Relaxed structures: Fm-3m SrF2(111) on Fm-3m BaTe(100)

5 cells of SrF2(111) on 3 of BaTe(100), with [1-21] along [001]; the film is strained by +3.2% and −0.7% in the plane and −0.9% along its normal. The learned potential PET-MAD placed the film on the substrate, for up to three pairs of terminations. DFT then relaxed up to 6 Å on each side of the interface, with the rest of the substrate held and the rest of the film rigid, and the same atoms of each slab alone.

The interface (18 Ba, 60 F, 30 Sr and 18 Te atoms), relaxed in r2SCAN+rVV10:
126
Lattice="4.9642 4.9642 0 -9.9285 4.9642 0 0 0 51.84" pbc="T T F"
Te 0.005 0.005 6.719
Te -4.959 4.969 6.719
Te 0.005 4.969 6.719
Ba -2.476 2.485 6.798
Ba -7.44 7.449 6.798
Ba -2.476 7.449 6.798
Ba 0.006 0.006 10.199
Te -2.478 2.489 10.22
Te 2.486 2.489 10.22
Ba -4.958 4.97 10.199
Ba 0.006 4.97 10.199
Te -2.478 7.453 10.22
Te 0 0 13.721
Ba -2.482 2.482 13.721
Ba 2.482 2.482 13.721
Te -4.964 4.964 13.721
Te 0 4.964 13.721
Ba -2.482 7.446 13.721
Ba 0 0 17.232
Te -2.482 2.482 17.232
Te 2.482 2.482 17.232
Ba -4.964 4.964 17.232
Ba 0 4.964 17.232
Te -2.482 7.446 17.232
Ba -2.469 2.48 20.728
Te -9.91 4.97 20.74
Te 0.011 4.964 20.694
Te -4.937 4.971 20.755
Ba -7.424 7.449 20.757
Ba -2.46 7.458 20.766
Ba 0.032 4.962 24.148
Ba 0.007 0.071 24.231
Te -2.456 2.466 24.237
Te 2.493 2.517 24.298
Ba -4.85 4.961 24.261
Te -2.418 7.457 24.338
F -4.05 4.391 26.739
F -0.507 0.759 26.778
F 0.193 4.988 26.783
F -6.691 6.896 27.489
F -2.809 7.975 27.614
Sr -3.055 1.662 27.657
Sr 0.938 2.628 27.745
Sr -2.142 5.694 27.774
Sr -6.132 4.645 28.03
Sr -5.077 8.55 28.01
F -1.451 3.314 28.481
F 2.511 4.434 28.588
F -0.279 7.279 28.586
F -8.495 5.374 28.767
F -4.378 6.2 28.798
F -3.066 1.672 30.25
F 0.848 2.708 30.259
F -2.046 5.605 30.266
F -6.092 4.602 30.423
F -5.12 8.599 30.406
Sr -1.432 3.32 31.086
Sr 2.515 4.333 31.118
Sr -0.415 7.271 31.115
Sr -8.399 5.327 31.172
Sr -4.394 6.29 31.182
F -0.761 1.014 31.947
F -3.739 3.993 31.947
F 0.232 4.986 31.947
F -6.718 6.971 31.947
F -2.746 7.964 31.947
F -1.443 3.314 33.62
F 2.528 4.306 33.62
F -8.393 5.299 33.62
F -4.421 6.292 33.62
F -0.45 7.285 33.62
Sr -0.771 1.006 34.435
Sr -3.749 3.985 34.435
Sr 0.222 4.978 34.435
Sr -6.728 6.963 34.435
Sr -2.757 7.956 34.435
F -3.077 1.676 35.248
F 0.894 2.669 35.248
F -6.056 4.654 35.248
F -2.084 5.647 35.248
F -5.063 8.626 35.248
F -0.781 0.997 36.922
F -3.76 3.975 36.922
F 0.212 4.968 36.922
F -6.738 6.954 36.922
F -2.767 7.947 36.922
Sr -3.087 1.668 37.736
Sr 0.884 2.661 37.736
Sr -6.066 4.647 37.736
Sr -2.095 5.64 37.736
Sr -5.073 8.618 37.736
F -1.423 3.331 38.55
F 2.549 4.324 38.55
F -8.373 5.316 38.55
F -4.401 6.309 38.55
F -0.43 7.302 38.55
F -3.098 1.659 40.224
F 0.874 2.652 40.224
F -6.076 4.637 40.224
F -2.105 5.63 40.224
F -5.083 8.609 40.224
Sr -1.436 3.323 41.041
Sr 2.535 4.316 41.041
Sr -8.386 5.309 41.041
Sr -4.415 6.302 41.041
Sr -0.443 7.295 41.041
F -0.76 1.014 41.861
F -3.739 3.993 41.861
F 0.233 4.986 41.861
F -6.717 6.971 41.861
F -2.746 7.964 41.861
F -1.452 3.3 43.505
F 2.52 4.293 43.505
F -8.402 5.286 43.505
F -4.43 6.279 43.505
F -0.459 7.272 43.505
Sr -0.78 0.993 44.323
Sr -3.758 3.971 44.323
Sr 0.213 4.964 44.323
Sr -6.737 6.95 44.323
Sr -2.766 7.943 44.323
F -3.093 1.656 45.114
F 0.879 2.649 45.114
F -6.071 4.635 45.114
F -2.1 5.628 45.114
F -5.079 8.606 45.114

The strained slab of Fm-3m SrF2(111) alone (60 F and 30 Sr atoms), relaxed in r2SCAN+rVV10:
90
Lattice="4.9642 4.9642 0 -9.9285 4.9642 0 0 0 32" pbc="T T F"
F -0.741 1.024 6.968
F -3.72 4.002 6.968
F 0.252 4.995 6.968
F -6.698 6.981 6.968
F -2.727 7.973 6.968
Sr -3.058 1.687 7.761
Sr 0.914 2.68 7.761
Sr -6.036 4.665 7.761
Sr -2.065 5.658 7.761
Sr -5.043 8.637 7.761
F -1.392 3.35 8.581
F 2.58 4.343 8.581
F -8.342 5.336 8.581
F -4.37 6.328 8.581
F -0.399 7.321 8.581
F -3.079 1.667 10.222
F 0.893 2.659 10.222
F -6.057 4.645 10.222
F -2.086 5.638 10.222
F -5.064 8.617 10.222
Sr -1.414 3.331 11.048
Sr 2.557 4.324 11.048
Sr -8.364 5.317 11.048
Sr -4.393 6.31 11.048
Sr -0.421 7.302 11.048
F -0.742 1.024 11.864
F -3.72 4.002 11.864
F 0.251 4.995 11.864
F -6.699 6.981 11.864
F -2.728 7.973 11.864
F -1.424 3.323 13.538
F 2.547 4.316 13.538
F -8.374 5.309 13.538
F -4.403 6.301 13.538
F -0.431 7.294 13.538
Sr -0.752 1.016 14.352
Sr -3.731 3.994 14.352
Sr 0.241 4.987 14.352
Sr -6.709 6.973 14.352
Sr -2.738 7.966 14.352
F -3.059 1.685 15.166
F 0.913 2.678 15.166
F -6.037 4.664 15.166
F -2.066 5.657 15.166
F -5.044 8.635 15.166
F -0.762 1.006 16.84
F -3.741 3.985 16.84
F 0.231 4.978 16.84
F -6.719 6.963 16.84
F -2.748 7.956 16.84
Sr -3.069 1.678 17.654
Sr 0.903 2.67 17.654
Sr -6.047 4.656 17.654
Sr -2.076 5.649 17.654
Sr -5.054 8.627 17.654
F -1.404 3.34 18.468
F 2.567 4.333 18.468
F -8.354 5.326 18.468
F -4.382 6.319 18.468
F -0.411 7.311 18.468
F -3.079 1.668 20.142
F 0.892 2.661 20.142
F -6.058 4.647 20.142
F -2.086 5.64 20.142
F -5.065 8.618 20.142
Sr -1.418 3.333 20.959
Sr 2.554 4.325 20.959
Sr -8.367 5.318 20.959
Sr -4.396 6.311 20.959
Sr -0.425 7.304 20.959
F -0.741 1.024 21.779
F -3.72 4.002 21.779
F 0.252 4.995 21.779
F -6.698 6.981 21.779
F -2.727 7.974 21.779
F -1.433 3.31 23.423
F 2.538 4.303 23.423
F -8.383 5.295 23.423
F -4.412 6.288 23.423
F -0.44 7.281 23.423
Sr -0.761 1.002 24.241
Sr -3.74 3.981 24.241
Sr 0.232 4.974 24.241
Sr -6.718 6.959 24.241
Sr -2.747 7.952 24.241
F -3.074 1.666 25.032
F 0.897 2.659 25.032
F -6.053 4.644 25.032
F -2.081 5.637 25.032
F -5.06 8.616 25.032
